Relaxed point defects in Li6CdGe3Te2Se4S4 (P1)

Each is one defect in a periodic cell, named by the atoms that it adds and removes. Nearby atoms may have rearranged, and its site needn't be the most stable one. Unless it was free, the lattice is the bulk crystal's, which may come from another functional.

Li in place of one Te atom (Cd3Ge9Li19S12Se12Te5, charge +2, atomic moments summing to 0.6 μB), loosely relaxed in r2SCAN:
60
Lattice="-8.179 5.72 0.069 1.9452 2.8366 10.1874 8.1627 11.4169 -0.0977" pbc="T T T"
S -1.816 7.026 0.126
Ge 0.679 10.513 0.411
S -1.192 11.094 1.457
Ge 2.134 8.739 1.666
Se 4.318 9.646 1.675
Li -2.13 8.833 1.804
Se -4.529 10.121 1.847
Li -2.256 2.378 1.895
Se -4.164 4.024 1.866
Li -1.958 13.545 1.855
Ge 2.073 14.102 2.024
Te -0.096 15.598 1.955
Ge 1.86 2.834 2.107
Te -0.284 4.291 2.076
Se 1.74 7.668 3.755
Li -0.255 11.27 3.856
Cd 4.192 11.275 3.872
Se 1.912 12.712 3.935
Cd -4.101 5.702 3.964
Cd 3.807 5.982 3.979
Se -2.163 7.534 4.001
Se 6.234 12.939 4.095
Se -6.218 7.324 4.161
Li -0.213 5.988 4.292
Se -2.037 13.091 4.324
Li -0.015 17.075 4.388
S -0.311 4.321 6.042
S -0.352 9.976 6.025
Ge 6.077 14.416 5.986
Se 4.005 15.596 6.017
Ge -2.169 8.644 6.088
Li 1.763 8.713 6.2
Ge 6.153 8.743 6.224
Se 4.102 9.916 6.166
Se -4.13 10.118 6.222
Li 1.878 14.151 6.229
Li 1.765 3.072 6.258
Li -2.049 11.551 6.26
S -0.122 15.597 6.369
Li 8.033 11.924 7.578
Li 4.101 11.849 7.715
Li 4.017 17.472 7.738
S -2.154 7.334 7.84
S 6.043 13.118 7.776
Li -0.18 5.71 8.068
Li 3.955 6.255 8.091
S -2.011 13.085 8.052
S 1.98 18.677 8.142
S 1.806 7.309 8.211
Li 0.13 11.035 8.22
S 2.011 12.722 8.53
Li -0.024 13.912 9.185
Li 6.485 14.081 9.873
Li -1.778 8.381 9.952
Ge -6.252 8.516 10.034
S 0.178 4.092 10.065
Ge 1.827 8.481 10.055
Te 4.289 9.637 10.071
Te 4.077 15.49 10.051
Te -4.082 10.02 10.158

Li in place of one Te atom (Cd3Ge9Li19S12Se12Te5, charge -2, atomic moments summing to 0.7 μB), loosely relaxed in r2SCAN:
60
Lattice="-8.179 5.72 0.069 1.9452 2.8366 10.1874 8.1627 11.4169 -0.0977" pbc="T T T"
Ge 0.12 0.356 0.01
S 6.253 12.745 0.004
Ge 0.028 5.866 0.143
S -1.855 7.051 0.12
Te 2.142 7.333 0.094
Se -4.272 4.315 1.807
Ge -6.215 8.325 1.933
Se -4.241 9.81 1.886
Se 4.011 9.882 1.851
Li -2.26 13.991 1.914
Li -2.281 2.704 2.015
Li -2.221 8.381 2.03
Ge 1.993 14.327 2.048
Te -0.212 10.193 2.053
Te -0.161 15.792 2.074
Te -0.068 4.355 2.253
Ge 2.014 8.562 2.553
Cd -4.071 11.341 4.048
Cd 4.12 11.361 4.001
Se 1.993 13.035 4.026
Cd -4.048 5.747 4.111
Se 6.149 13.022 4.141
Se -1.826 7.238 4.214
Se -6.175 7.317 4.164
Se -2.013 13.062 4.235
Li 8.137 11.523 4.36
Li -0.081 11.527 4.453
Li -0.01 5.645 4.638
Se 2.112 6.476 5.312
Se 4.026 15.583 6.148
Li 1.918 3.124 6.229
Ge -1.831 8.543 6.21
Ge 6.084 8.684 6.159
S -0.07 9.888 6.247
Se 4.036 9.938 6.235
Ge 6.041 14.259 6.18
S -0.279 15.682 6.211
S -0.32 4.076 6.302
Se -3.792 9.81 6.328
Li 1.73 14.36 6.258
Li 1.865 8.55 6.562
Li 3.773 6.475 7.337
S 6.02 12.914 7.923
S -2.188 12.999 7.928
Li 3.987 17.399 7.871
S -2.037 7.163 7.978
Li 3.923 11.822 8.028
Li 8.118 11.561 8.053
Li -0.046 5.498 8.18
Li -0.179 11.433 8.222
S 1.812 12.997 8.257
S 2.093 18.927 8.319
Li -3.897 8.622 8.559
S 1.837 7.28 8.652
Li -0.654 7.775 9.734
Li 6.353 14.083 9.941
Li -1.931 14.153 9.99
Ge 1.716 14.31 10.028
S -0.026 15.657 10.041
Te 4.008 15.71 10.043

Li in place of one Ge atom (Cd3Ge8Li19S12Se12Te6, charge -3), loosely relaxed in r2SCAN:
60
Lattice="-8.179 5.72 0.069 1.9452 2.8366 10.1874 8.1627 11.4169 -0.0977" pbc="T T T"
Te -6.057 7.224 0.088
Se -3.983 9.883 1.828
Li -2.091 2.526 1.938
Li -2.275 8.166 1.928
Se 4.045 9.811 1.882
Li -2.157 13.923 1.95
Se -4.112 4.059 1.991
Te -0.14 9.969 2.046
Te -0.196 4.383 2.089
Ge 2.056 8.51 2.087
Ge 2.047 14.262 2.087
Te -0.101 15.733 2.052
Li -6.032 8.567 2.461
Cd -3.995 11.241 3.97
Se 2.045 7.257 4.076
Cd 4.165 11.389 4.078
Se 1.97 12.94 4.056
Cd -4.117 5.737 4.198
Se 6.245 12.984 4.159
Se -1.942 7.306 4.258
Se -2.017 13.046 4.263
Li -0.044 5.75 4.413
Se -6.223 7.096 4.429
Li -0.113 11.494 4.399
Li -0.01 17.138 4.482
S -0.161 4.179 6.244
Ge -2.034 8.648 6.229
S -0.215 9.945 6.182
Ge 6.208 14.302 6.167
Se 4.177 15.541 6.235
S -0.243 15.595 6.247
Li 1.9 2.821 6.31
Li 1.801 8.621 6.296
Se -4.043 9.944 6.284
Se 4.085 9.905 6.251
Ge -2.051 14.329 6.269
Li 1.846 14.366 6.252
Li -4.124 6.182 7.916
S -2.019 7.251 7.941
S 6.158 12.905 7.888
Li 4.045 11.845 7.957
S -2.105 12.987 8.003
Li 4.013 6.043 8.064
Li -0.166 11.431 8.148
Li -0.044 17.157 8.129
Li -0.076 5.683 8.212
S 1.907 12.946 8.227
S 1.894 7.258 8.276
S 1.928 18.63 8.275
Li 6.378 14.031 9.928
Li -1.97 8.419 9.997
Ge 1.864 14.237 10.002
Ge 1.72 8.505 10.099
Ge -6.164 8.612 10.071
S -0.018 9.859 10.052
Te 4.017 9.986 10.061
Li -1.794 14.127 10.055
S 8.263 15.441 10.088
S 0.126 15.567 10.106
Te 4.088 15.691 10.053

Li in place of one Ge atom (Cd3Ge8Li19S12Se12Te6, charge -2, atomic moments summing to 0.6 μB), loosely relaxed in r2SCAN:
60
Lattice="-8.179 5.72 0.069 1.9452 2.8366 10.1874 8.1627 11.4169 -0.0977" pbc="T T T"
S 6.181 12.635 -0.065
Te -6.255 7.481 0.192
Se -3.863 9.91 1.828
Li -2.223 2.611 1.942
Te 0.05 4.091 1.859
Se 4.044 9.773 1.855
Li -2.164 13.901 1.932
Se -4.196 4.19 1.977
Li -2.181 8.167 1.979
Ge 2.055 8.481 2.041
Te -0.11 9.969 2.044
Ge 2.021 14.281 2.082
Te -0.141 15.762 2.099
Li -5.654 8.552 2.757
Se 2.004 7.18 4.006
Cd -3.942 11.305 3.975
Cd 4.171 11.373 4.04
Se 1.988 12.96 4.044
Se 6.216 13.027 4.13
Li -0.042 5.611 4.335
Cd -4.153 5.71 4.291
Se -1.944 7.227 4.273
Se -1.967 13.062 4.256
Li 8.107 11.436 4.443
Li -0.083 11.486 4.408
Se -6.257 7.076 4.551
S -0.197 4.191 6.25
Ge -2.023 8.629 6.222
Li 1.804 8.602 6.177
S -0.214 9.924 6.19
Se 4.083 9.885 6.213
Ge 6.188 14.291 6.174
Se -4.03 9.922 6.254
Ge -2.038 14.335 6.268
Li 1.828 14.345 6.264
Se 4.154 15.521 6.294
S -0.237 15.602 6.258
Li 1.877 2.882 6.369
Li 4.002 6.089 7.946
Li -4.153 6.199 7.937
Li 4.042 11.837 7.903
S 6.17 12.871 7.865
S -2.074 7.315 7.998
S -2.097 12.97 7.991
S 1.858 7.226 8.143
Li 0.003 17.178 8.128
Li -0.162 5.698 8.203
Li -0.154 11.39 8.19
S 1.901 12.918 8.237
S 1.944 18.738 8.346
Li 6.306 13.991 9.912
Li -2.002 8.519 10.03
Ge 1.817 8.451 9.971
Te 4.049 9.963 9.995
Li -1.762 14.129 10.023
Ge 1.867 14.23 9.994
Te 4.078 15.715 10.046
Ge 1.879 2.95 10.095
S 0.06 9.769 10.15
S 0.143 15.575 10.086

Cd in place of one S atom (Cd4Ge9Li18S11Se12Te6, charge +2), loosely relaxed in r2SCAN:
60
Lattice="-8.179 5.72 0.069 1.9452 2.8366 10.1874 8.1627 11.4169 -0.0977" pbc="T T T"
S 6.323 12.682 -0.055
Ge -0.057 5.648 -0.001
Te -6.009 7.094 0.084
S -1.875 6.859 0.254
Li -2.191 13.931 1.782
Se 4.066 9.837 1.854
Se -4.167 9.862 1.892
Li -2.227 2.497 2.011
Se -4.164 4.094 2.008
Li -2.191 8.335 2.049
Ge 2.089 8.576 2.043
Te -0.08 10.047 2.017
Ge 2.026 14.223 2.111
Te -0.131 15.731 2.125
Te -0.07 4.239 2.171
Ge -6.083 8.518 2.265
Cd 4.131 5.829 3.868
Se 1.964 7.335 4.046
Cd 4.217 11.438 4.031
Se 2.018 12.958 4.087
Se -1.922 13.103 4.138
Cd -3.988 5.627 4.212
Se 6.262 13.082 4.201
Se -6.059 7.331 4.277
Se -1.947 7.387 4.303
Li 0.002 11.505 4.344
Li 8.189 11.571 4.396
Li -0.044 5.806 4.486
Ge 6.148 8.739 6.172
Se 4.111 9.975 6.226
Li 1.818 14.372 6.23
Ge 6.155 14.375 6.212
S -0.21 15.677 6.204
S -0.24 4.298 6.278
Ge -2.042 8.595 6.304
Li 1.929 8.693 6.254
Se -3.972 10.106 6.282
Se 4.099 15.606 6.28
Li 1.712 2.978 6.39
S -0.302 10.083 6.371
Cd -2.023 11.956 6.881
Li 4.052 11.963 7.861
S 6.15 12.986 7.913
Li 3.988 17.57 7.919
S -2.109 7.298 8.031
Li 8.073 11.458 8.093
Li 3.392 5.762 8.191
S 1.862 12.941 8.189
Li -0.183 5.692 8.263
S 1.767 7.365 8.297
S 1.917 18.696 8.275
Li 0.69 10.882 8.51
Li -1.881 13.983 9.886
Li 6.336 14.115 9.939
Te 4.053 9.991 10.017
Ge 10.016 14.206 10.007
Ge 1.854 14.251 9.954
Te 4.036 15.74 10.04
Li -1.815 8.311 10.11
S -0.005 15.413 10.061

Cd in place of one S atom (Cd4Ge9Li18S11Se12Te6, charge +4), loosely relaxed in r2SCAN:
60
Lattice="-8.179 5.72 0.069 1.9452 2.8366 10.1874 8.1627 11.4169 -0.0977" pbc="T T T"
S 6.317 12.456 -0.049
Li -2.333 8.377 1.781
Se -4.046 3.967 1.881
Se 4.113 9.677 1.929
Se -4.243 9.936 1.871
Te -0.085 10.034 1.936
Li -2.133 2.344 1.974
Te -0.197 4.313 2.042
Ge 2.06 8.551 2.043
Li -2.07 13.804 1.971
Ge 2.017 2.882 2.115
Ge 2.139 14.126 2.081
Te 0.006 15.641 2.115
Cd 3.964 5.847 3.878
Se -2.062 7.165 3.899
Cd -4.207 5.423 4.02
Se 1.814 7.333 4.049
Se -6.132 7.301 4.138
Cd 4.33 11.292 4.084
Li 0.209 11.63 4.087
Se 2.214 12.962 4.112
Se 6.288 13.053 4.191
Se -1.915 12.767 4.286
Li 8.152 11.478 4.427
Li -0.086 5.721 4.458
Ge -2.849 8.14 5.753
Se -4.253 9.926 6.124
Ge -1.876 14.233 6.14
Li 2.228 8.473 6.241
Li 2.009 14.422 6.22
Ge 6.196 14.365 6.183
S -0.116 15.502 6.172
S -0.209 4.293 6.268
Se 4.312 9.77 6.281
Se 4.213 15.749 6.272
Li 1.612 2.822 6.361
S -1.779 7.709 7.583
Li 4.201 11.865 7.839
S 6.244 12.945 7.848
Cd -2.133 10.275 7.952
S -1.88 12.801 7.992
S 2.144 13.037 8.149
Li -0.042 17.065 8.097
Li -3.92 6.157 8.155
S 2.07 18.551 8.229
Li 0.133 5.403 8.343
S 1.738 7.313 8.251
Li 3.974 6.69 8.474
Li 0.262 11.973 8.884
Ge 2.005 14.326 9.903
Ge 1.768 8.603 10.02
S -0.099 9.857 10.037
Te 3.986 10.025 9.997
Li 6.377 13.856 9.981
Li -1.835 14.193 9.975
Ge 1.84 19.751 10.023
S 0.162 15.495 10.094
Te 4.235 15.646 10.052
Li -1.964 8.326 10.178
Te -4.19 10.007 10.159

Cd in place of one S atom (Cd4Ge9Li18S11Se12Te6, charge -2), loosely relaxed in r2SCAN:
60
Lattice="-8.179 5.72 0.069 1.9452 2.8366 10.1874 8.1627 11.4169 -0.0977" pbc="T T T"
Ge 8.011 11.39 -0.085
S 6.194 12.654 -0.029
Te 2.051 12.785 0.04
Te -6.123 7.153 0.088
Se -3.104 5.003 1.887
Li -2.398 7.555 1.861
Te -0.21 9.631 1.911
Se 4.048 9.787 1.944
Li -2.149 2.678 1.969
Ge 2.142 8.386 2.036
Li -2.185 13.85 1.968
Te -0.009 4.283 2.137
Se -3.934 9.641 2.098
Te -0.204 15.684 2.168
Ge -6.06 8.555 2.341
Ge 2.228 14.344 2.315
Se 2.073 7.191 4.081
Cd 4.023 11.433 4.086
Cd -3.854 5.784 4.232
Li -0.118 11.146 4.204
Cd -3.98 11.289 4.19
Se 1.784 12.788 4.248
Se 6.124 13.037 4.16
Se -6.107 7.184 4.312
Se -1.942 12.978 4.321
Se -1.78 7.464 4.426
Li 8.086 11.497 4.385
Li -0.013 5.714 4.5
Ge 6.061 8.71 6.186
Se 4.033 9.92 6.245
Ge 6.16 14.316 6.189
S -0.22 15.594 6.245
S -0.186 4.159 6.293
Li 1.839 8.538 6.302
Li 1.997 14.369 6.251
Se 4.175 15.664 6.272
Li 1.871 2.866 6.414
Ge -1.948 8.708 6.4
Se -4.01 9.916 6.448
S -0.114 10.026 6.372
Li -0.076 12.503 6.613
S 6.12 12.908 7.886
S -2.033 12.983 7.942
Li 4.055 11.764 8.019
Li 4.063 6.117 8.073
S -1.96 7.312 8.103
Li 4.078 17.561 8.114
S 1.941 7.144 8.236
S 1.876 12.831 8.196
Li -0.09 17.085 8.244
Li -0.047 5.672 8.264
S 1.91 18.646 8.384
Cd -0.28 10.876 9.152
Ge 1.699 8.604 9.957
Li -1.872 8.666 9.958
Li 6.255 14.032 9.958
Ge 1.868 14.136 10.016
Te 4.247 9.844 10.058
Li -1.772 13.852 10.139
S 0.051 15.368 10.18

Cd in place of one S atom (Cd4Ge9Li18S11Se12Te6, charge -4), loosely relaxed in r2SCAN:
60
Lattice="-8.179 5.72 0.069 1.9452 2.8366 10.1874 8.1627 11.4169 -0.0977" pbc="T T T"
Ge 8 11.363 -0.093
S 6.169 12.613 -0.015
Te -6.201 7.179 0.093
Te 2.176 7.179 0.159
Te -0.826 9.876 1.696
Se -3.348 4.947 1.845
Li -2.51 7.469 1.788
Li -2.226 2.703 1.961
Se 4.283 9.733 1.974
Li -2.069 13.787 1.962
Se -4.037 9.569 2.052
Te -0.057 15.627 2.146
Te -0.098 4.285 2.185
Ge 2.32 14.167 2.218
Ge 2.007 2.832 2.307
Ge 2.037 8.629 2.527
Cd 4.093 11.334 4.024
Li 0.014 10.938 4.066
Cd -3.896 5.807 4.207
Cd -3.883 11.163 4.192
Se 1.823 12.672 4.214
Se 6.107 13.067 4.166
Li 8.057 11.506 4.309
Se 2.177 6.864 4.408
Se -6.158 7.195 4.375
Se -1.765 7.401 4.366
Se -1.856 12.896 4.36
Li 0.026 5.669 4.554
Ge 6.08 8.694 6.172
Li 1.921 14.33 6.15
Ge 6.116 14.319 6.204
S -0.223 15.626 6.153
Se 4.116 15.661 6.232
S -0.038 9.887 6.301
Se 4.06 9.917 6.272
Li 1.89 2.939 6.406
S -0.228 4.158 6.355
Li 1.948 8.408 6.367
Ge -1.875 8.594 6.391
Se -3.892 9.834 6.488
Li -0.161 12.314 6.524
S 6.055 12.908 7.891
Li 4.079 6.147 8.044
Li 8.061 11.484 8.008
S -1.998 12.995 7.961
S -1.925 7.206 8.106
Li 3.967 11.742 8.143
S 1.771 12.862 8.087
Li 4.069 17.504 8.119
Li 0.026 5.675 8.332
S 1.923 18.674 8.333
S 1.976 7.189 8.388
Cd -0.292 10.861 9.164
Li -1.955 8.676 9.886
Ge 1.597 14.203 9.895
S -0.083 15.641 9.947
Li 6.233 13.942 10.042
Ge 1.716 8.689 10.091
Li -1.879 14.054 10.143
Te 3.887 15.498 10.13

Cd in place of one S atom (Cd4Ge9Li18S11Se12Te6, charge +3, atomic moments summing to 0.6 μB), loosely relaxed in r2SCAN:
60
Lattice="-8.179 5.72 0.069 1.9452 2.8366 10.1874 8.1627 11.4169 -0.0977" pbc="T T T"
S 6.359 12.52 -0.082
Se -4.02 3.947 1.809
Li -2.402 8.257 1.813
Se 4.118 9.699 1.902
Se -4.226 9.949 1.896
Te -0.107 9.98 1.93
Li -2.071 2.371 1.963
Ge 2.072 8.545 2.032
Li -2.06 13.833 1.963
Te -0.177 4.363 2.097
Ge 2.149 14.153 2.083
Te 0.026 15.686 2.124
Ge 2.031 2.91 2.164
Cd -3.877 5.471 3.889
Cd 3.998 5.785 3.961
Se 1.851 7.331 4.027
Se -2.072 7.46 4.08
Cd 4.359 11.284 4.068
Li 0.226 11.613 4.052
Se 2.234 12.961 4.103
Se -5.992 7.302 4.198
Se 6.328 13.027 4.178
Se -1.884 12.781 4.265
Li -0.207 5.896 4.529
Li 0.057 17.209 4.543
Ge -3.497 7.888 5.915
S -0.22 4.299 6.226
Li 2.273 8.426 6.239
Ge -1.852 14.207 6.151
Li 2.031 14.431 6.214
Ge 6.196 14.37 6.16
S -0.102 15.497 6.205
Se 4.231 15.763 6.188
Se 4.337 9.764 6.266
Se -4.429 10.134 6.278
Li 1.621 2.89 6.418
S -1.957 7.679 7.663
Cd -2.093 10.202 7.711
S 6.234 12.961 7.841
Li 4.198 11.851 7.855
S -1.88 12.745 7.971
Li -0.034 17.081 8.129
Li -3.922 6.132 8.193
Li 3.924 6.388 8.232
S 2.142 13.043 8.154
Li 0.011 5.523 8.279
S 1.767 7.293 8.262
S 2.076 18.573 8.259
Li 0.261 11.921 8.855
Ge 1.98 14.298 9.937
Li -1.946 8.266 10.033
Ge 1.796 8.585 10.028
S -0.068 9.822 10.028
Te 4.016 10.012 9.99
Li 6.428 13.903 9.961
Li -1.859 14.136 9.964
Ge 1.905 19.831 10.029
S 0.135 15.474 10.104
Te 4.213 15.622 10.071
Te -4.128 10.023 10.227

Cd in place of one S atom (Cd4Ge9Li18S11Se12Te6, charge -1, atomic moments summing to 0.5 μB), loosely relaxed in r2SCAN:
60
Lattice="-8.179 5.72 0.069 1.9452 2.8366 10.1874 8.1627 11.4169 -0.0977" pbc="T T T"
Ge 8.006 11.37 -0.089
S 6.198 12.64 -0.03
Te -6.169 7.186 0.083
Te 2.056 12.773 0.052
Se -3.115 5.073 1.895
Te -0.212 9.635 1.915
Se 4.047 9.778 1.948
Li -2.247 2.682 1.951
Li -2.403 7.586 1.953
Se -3.945 9.631 2.034
Li -2.179 13.849 1.98
Te -0.12 4.346 2.105
Ge 2.141 8.39 2.054
Te -0.189 15.68 2.172
Ge -6.108 8.611 2.316
Ge 2.23 14.308 2.345
Se 2.077 7.162 4.075
Cd 4.053 11.41 4.109
Se 6.125 13.052 4.143
Li -0.125 11.127 4.224
Cd -3.961 11.263 4.156
Cd -3.889 5.836 4.259
Se -6.145 7.228 4.282
Se 1.79 12.744 4.271
Se -1.928 12.955 4.328
Li 8.074 11.491 4.395
Li -0.017 5.731 4.51
Se -1.777 7.478 4.466
Ge 6.073 8.669 6.204
Ge 6.158 14.329 6.174
Li 2.002 14.368 6.233
S -0.19 4.173 6.283
Li 1.844 8.518 6.282
Se 4.055 9.88 6.268
S -0.217 15.56 6.256
Se 4.165 15.672 6.27
Li 1.851 2.864 6.41
Ge -1.982 8.705 6.437
Se -4.029 9.92 6.434
S -0.119 10.017 6.424
Li -0.062 12.535 6.559
S 6.128 12.917 7.866
Li 4.084 11.768 8.003
S -2.01 12.938 7.959
Li 4.051 6.127 8.063
S -1.975 7.31 8.13
Li 4.067 17.545 8.125
S 1.923 7.163 8.249
S 1.878 12.808 8.219
Li -0.09 17.091 8.234
Li -0.061 5.653 8.269
S 1.908 18.641 8.379
Cd 0.141 10.823 9.008
Ge 1.744 8.617 9.943
Li -1.939 8.665 9.969
Li 6.263 14.016 9.952
Ge 1.864 14.154 10.046
Te 4.229 9.852 10.059
Li -1.783 13.884 10.116
S 0.049 15.38 10.178

Cd in place of one S atom (Cd4Ge9Li18S11Se12Te6, charge -3, atomic moments summing to 0.6 μB), loosely relaxed in r2SCAN:
60
Lattice="-8.179 5.72 0.069 1.9452 2.8366 10.1874 8.1627 11.4169 -0.0977" pbc="T T T"
Ge 7.997 11.373 -0.078
S 6.179 12.638 -0.017
Te 1.977 12.716 0.002
Te -6.16 7.159 0.102
Li -2.451 7.534 1.818
Te -0.499 9.724 1.829
Se -3.198 5.002 1.871
Se 4.165 9.772 1.939
Li -2.205 2.699 1.971
Li -2.159 13.808 1.962
Te -0.065 4.293 2.143
Se -3.981 9.603 2.098
Ge 2.094 8.439 2.187
Te -0.153 15.643 2.16
Ge 2.249 14.249 2.278
Ge -6.121 8.564 2.354
Cd 4.042 11.374 4.043
Cd -3.897 5.798 4.223
Se 2.097 7.03 4.243
Li -0.122 11.069 4.166
Cd -3.965 11.23 4.219
Se 1.783 12.722 4.236
Se 6.1 13.048 4.163
Se -6.151 7.196 4.339
Li 8.059 11.496 4.347
Se -1.924 12.935 4.338
Se -1.786 7.421 4.415
Li -0.005 5.685 4.532
Ge 6.057 8.696 6.183
Se 4.035 9.913 6.249
Li 1.941 14.343 6.214
Ge 6.119 14.313 6.196
S -0.235 15.607 6.204
S -0.225 4.153 6.329
Li 1.882 8.46 6.328
Se 4.127 15.658 6.255
Li 1.86 2.892 6.422
Ge -1.93 8.643 6.406
S -0.09 9.95 6.352
Se -3.972 9.864 6.484
Li -0.132 12.396 6.55
S 6.075 12.905 7.892
S -2.016 12.965 7.937
Li 4.068 6.115 8.07
S -1.961 7.256 8.121
Li 8.057 11.408 8.108
Li 4.009 11.739 8.069
Li 4.056 17.527 8.125
S 1.813 12.825 8.155
Li -0.031 5.663 8.297
S 1.945 7.125 8.286
S 1.897 18.652 8.371
Cd -0.262 10.862 9.146
Li -1.894 8.685 9.924
Ge 1.716 8.628 9.982
Li 6.241 13.999 9.995
Ge 1.719 14.144 9.978
Te 4.211 9.859 10.123
Li -1.821 13.888 10.138
S -0.04 15.472 10.064

Cd in place of one Se atom (Cd4Ge9Li18S12Se11Te6, charge +2), loosely relaxed in r2SCAN:
60
Lattice="-8.179 5.72 0.069 1.9452 2.8366 10.1874 8.1627 11.4169 -0.0977" pbc="T T T"
Li -2.14 2.492 1.867
Se -4.108 4.075 1.919
Se 4.059 9.774 1.88
Li -2.07 14.005 1.895
Li -2.128 8.196 1.969
Se -4.026 9.9 1.996
Te -0.059 4.332 2.054
Ge 2.034 8.566 2.054
Te -0.108 10.043 2.051
Ge 2.109 14.187 2.097
Te 0.023 15.795 2.084
Ge -6.028 8.672 2.193
Cd 4.142 6.088 3.709
Cd -3.963 5.615 4.09
Se 1.94 7.356 4.094
Cd 4.168 11.343 4.066
Se 2.009 12.914 4.055
Se 6.214 13.011 4.078
Se -1.918 7.24 4.207
Se -6.051 7.423 4.221
Se -1.88 13.068 4.21
Li 0.001 5.764 4.442
Li -0.049 11.439 4.455
Li 8.188 11.607 4.464
Ge 6.113 14.361 6.03
S -0.17 15.601 6.139
S -0.198 4.173 6.151
Ge -2.091 8.573 6.229
S -0.326 9.903 6.208
Ge -2.006 14.376 6.22
Se 4.065 15.564 6.176
Li 1.785 8.728 6.33
Cd -4.748 8.781 6.261
Se 4.146 9.905 6.259
Li 1.822 14.264 6.258
S 6.252 13.008 7.819
Li 4.13 11.892 7.92
S -2.003 12.946 7.897
Li 8.303 14.226 7.874
Li 4.167 17.395 7.929
S -2.004 7.172 7.956
Li -0.071 5.769 8.081
Li 4.045 6.419 8.131
Li -0.182 16.888 8.12
S 1.896 7.262 8.246
Li -0.09 11.367 8.161
S 1.951 12.893 8.241
S 2.21 18.857 8.164
Li -1.749 8.29 9.974
Ge 1.877 8.572 10.002
Li 6.329 14.033 9.992
Li -1.773 14.064 9.953
Ge 1.883 14.204 9.979
Te 4.087 15.672 10.048
S 0.231 4.007 10.082
Te 4.105 9.998 10.053
S 0.116 15.506 10.147
Ge -6.036 8.609 10.174
S 0.078 9.793 10.175
Te -3.908 10.109 10.154

Cd in place of one Se atom (Cd4Ge9Li18S12Se11Te6, charge +4), loosely relaxed in r2SCAN:
60
Lattice="-8.179 5.72 0.069 1.9452 2.8366 10.1874 8.1627 11.4169 -0.0977" pbc="T T T"
S 6.346 12.49 0.014
S -1.856 12.579 0.014
Ge 0.083 17.09 0.095
Se -4.09 4.14 1.715
Li -2.103 8.339 1.796
Se 4.113 9.696 1.904
Li -2.027 13.92 1.925
Li -2.199 2.53 1.956
Se -4.081 9.88 2.042
Te -0.027 10.093 2.023
Ge 2.187 14.179 2.048
Ge 2.087 2.955 2.139
Te -0.116 4.332 2.069
Ge 2.056 8.551 2.057
Te 0.03 15.667 2.224
Cd 4.215 6.181 3.637
Cd -3.864 5.538 3.949
Se -1.785 7.245 4.036
Se -6.035 7.177 4.077
Se 1.978 7.328 4.089
Cd 4.308 11.293 4.056
Se 2.245 12.99 4.056
Se 6.371 13.024 4.111
Se -1.763 12.997 4.253
Li 0.217 11.521 4.368
Li 0.142 5.685 4.469
Li 0.029 17.167 4.568
Ge -1.743 8.657 5.818
Ge 6.215 14.279 6.081
Li 2.035 8.697 6.241
S -0.107 9.93 6.186
S -0.083 15.558 6.248
Se 4.328 15.708 6.162
Se 4.272 9.88 6.253
Ge -1.903 14.312 6.262
Li 1.992 14.348 6.267
S -0.02 4.178 6.361
Cd -5.96 8.469 6.359
S -3.353 8.531 7.231
Li -4.019 6.186 7.948
Li 4.111 11.83 7.92
S -2.009 12.853 7.911
S 6.224 12.955 7.856
Li 3.989 6.444 8.105
S 1.826 7.327 8.231
Li -0.031 11.457 8.229
S 2.003 12.918 8.205
Li 8.163 14.142 8.171
Li -0.179 16.842 8.239
Li 0.383 5.494 8.485
S 1.951 18.559 8.488
Li -1.932 8.459 9.724
Ge 1.915 14.23 9.939
Ge 1.858 8.609 10.022
Li -1.803 13.988 9.961
Te 4.125 15.712 9.979
S 0.005 9.767 10.136
Te 4.092 9.982 10.054
Li 6.195 13.957 10.072
Te -4.081 10.14 10.189

Cd in place of one Se atom (Cd4Ge9Li18S12Se11Te6, charge -2), loosely relaxed in r2SCAN:
60
Lattice="-8.179 5.72 0.069 1.9452 2.8366 10.1874 8.1627 11.4169 -0.0977" pbc="T T T"
S -1.85 12.644 -0.001
Te 2.087 12.927 0.126
Li -2.047 2.398 1.84
Se 4.08 9.747 1.814
Te -0.197 4.458 1.933
Li -2.245 8.197 1.887
Se -4.104 9.884 1.873
Te -0.664 16.234 1.906
Se -4.02 3.9 1.953
Ge 2.045 8.538 2.049
Li -2.089 13.916 1.955
Te -0.141 9.969 2.087
Ge 2.011 2.951 2.333
Ge 1.934 14.271 2.601
Cd -6.474 6.025 3.419
Se 2.045 7.277 4.049
Cd 4.371 11.286 4.006
Cd -3.952 11.409 4.028
Cd -3.943 5.397 4.179
Se -2.087 7.295 4.22
Se 6.376 13.09 4.195
Li -0.071 5.861 4.311
Se -1.845 13.004 4.258
Li 0.032 11.407 4.438
Se 2.201 12.562 4.445
Li 7.471 11.018 4.623
S -0.095 4.245 6.081
Ge -2.097 8.622 6.215
Li 1.89 8.752 6.169
Se 4.322 9.846 6.236
Se -4.147 9.894 6.198
S -0.28 9.875 6.174
Ge 6.274 14.353 6.222
Li 1.836 2.886 6.3
Ge -1.923 14.187 6.344
Li 2.032 14.179 6.339
S -0.075 15.413 6.388
Se 4.239 15.561 6.378
Li -0.1 5.924 7.898
Li 3.981 6.091 7.923
Li 4.143 11.887 7.895
S 6.278 12.941 7.916
S -2.114 7.286 7.954
S -2.054 12.802 8.034
S 1.929 7.35 8.122
Li -0.062 11.408 8.113
Li 4.007 17.533 8.111
Li -0.01 17.089 8.244
S 1.892 18.732 8.243
S 1.986 12.892 8.338
S -0.066 4.434 9.791
Ge 1.685 3.106 9.876
Ge 1.759 8.613 9.915
Li 6.322 14.213 9.918
S -0.044 9.869 10.02
Te 4.04 9.998 10.019
Li -1.823 14.084 9.986
Li -1.915 8.317 10.095
Ge 1.938 14.256 10.059
Te -4.179 10.094 10.2
